Relaxed structures: Mg2CuScS4

The Cu and Sc atoms of Mg2CuScS4 were arranged in different patterns on the sites that they share. All patterns used one cell of 16 atoms with 4 of these sites, and the atoms and the lattice relaxed.

Mg2CuScS4 (Fmm2), relaxed in HSE06 (VASP):
{"group": "Fmm2", "cell": {"a": 7.871, "b": 7.872, "c": 11.368}, "sites": [["Cu", "4a", 0, 0, 0], ["Mg", "8b", 0.25, 0.25, 0.25], ["S", "8c", 0, 0.244, 0.1226], ["S", "8d", 0.2439, 0, 0.8774], ["Sc", "4a", 0, 0, 0.5]]}

Mg2CuScS4 (Fmm2), relaxed in PBEsol (VASP):
{"group": "Fmm2", "cell": {"a": 7.802, "b": 7.803, "c": 11.269}, "sites": [["Cu", "4a", 0, 0, 0], ["Mg", "8b", 0.25, 0.25, 0.25], ["S", "8c", 0, 0.2398, 0.1202], ["S", "8d", 0.2398, 0, 0.8798], ["Sc", "4a", 0, 0, 0.5]]}

Mg2CuScS4 (Fmm2), relaxed in r2SCAN (VASP):
{"group": "Fmm2", "cell": {"a": 7.847, "b": 7.848, "c": 11.322}, "sites": [["Cu", "4a", 0, 0, 0.0004], ["Mg", "8b", 0.25, 0.25, 0.25], ["S", "8c", 0, 0.2412, 0.1218], ["S", "8d", 0.2409, 0, 0.8781], ["Sc", "4a", 0, 0, 0.4998]]}

Mg2CuScS4 (Amm2), relaxed in HSE06 (VASP):
{"group": "Amm2", "cell": {"a": 4.023, "b": 7.824, "c": 11.252}, "sites": [["Cu", "2a", 0, 0, 0.0134], ["Mg", "4e", 0.5, 0.2322, 0.2497], ["S", "2b", 0.5, 0, 0.1146], ["S", "2b", 0.5, 0, 0.626], ["S", "4d", 0, 0.244, 0.8759], ["Sc", "2a", 0, 0, 0.4949]]}

Mg2CuScS4 (Amm2), relaxed in PBEsol (VASP):
{"group": "Amm2", "cell": {"a": 3.982, "b": 7.762, "c": 11.119}, "sites": [["Cu", "2a", 0, 0, 0.0104], ["Mg", "4e", 0.5, 0.2321, 0.2501], ["S", "2b", 0.5, 0, 0.1108], ["S", "2b", 0.5, 0, 0.6262], ["S", "4d", 0, 0.2381, 0.879], ["Sc", "2a", 0, 0, 0.4945]]}

Mg2CuScS4 (Amm2), relaxed in r2SCAN (VASP):
{"group": "Amm2", "cell": {"a": 4.007, "b": 7.808, "c": 11.186}, "sites": [["Cu", "2a", 0, 0, 0.0114], ["Mg", "4e", 0.5, 0.2334, 0.2498], ["S", "2b", 0.5, 0, 0.1136], ["S", "2b", 0.5, 0, 0.6267], ["S", "4d", 0, 0.2402, 0.8771], ["Sc", "2a", 0, 0, 0.4945]]}

Mg2CuScS4 (Pmm2), relaxed in HSE06 (VASP):
{"group": "Pmm2", "cell": {"a": 4.034, "b": 7.854, "c": 5.594}, "sites": [["Cu", "1a", 0, 0, 0.0237], ["Mg", "2h", 0.5, 0.2288, 0.5009], ["S", "1c", 0.5, 0, 0.2265], ["S", "1d", 0.5, 0.5, 0.2537], ["S", "2g", 0, 0.2453, 0.7514], ["Sc", "1b", 0, 0.5, 0.9916]]}

Mg2CuScS4 (Pmm2), relaxed in PBEsol (VASP):
{"group": "Pmm2", "cell": {"a": 3.989, "b": 7.787, "c": 5.542}, "sites": [["Cu", "1a", 0, 0, 0.0169], ["Mg", "2h", 0.5, 0.2277, 0.5008], ["S", "1c", 0.5, 0, 0.2171], ["S", "1d", 0.5, 0.5, 0.2564], ["S", "2g", 0, 0.2397, 0.7582], ["Sc", "1b", 0, 0.5, 0.9916]]}

Mg2CuScS4 (Pmm2), relaxed in r2SCAN (VASP):
{"group": "Pmm2", "cell": {"a": 4.014, "b": 7.83, "c": 5.572}, "sites": [["Cu", "1a", 0, 0, 0.0185], ["Mg", "2h", 0.5, 0.228, 0.5007], ["S", "1c", 0.5, 0, 0.2218], ["S", "1d", 0.5, 0.5, 0.2577], ["S", "2g", 0, 0.2416, 0.7543], ["Sc", "1b", 0, 0.5, 0.992]]}
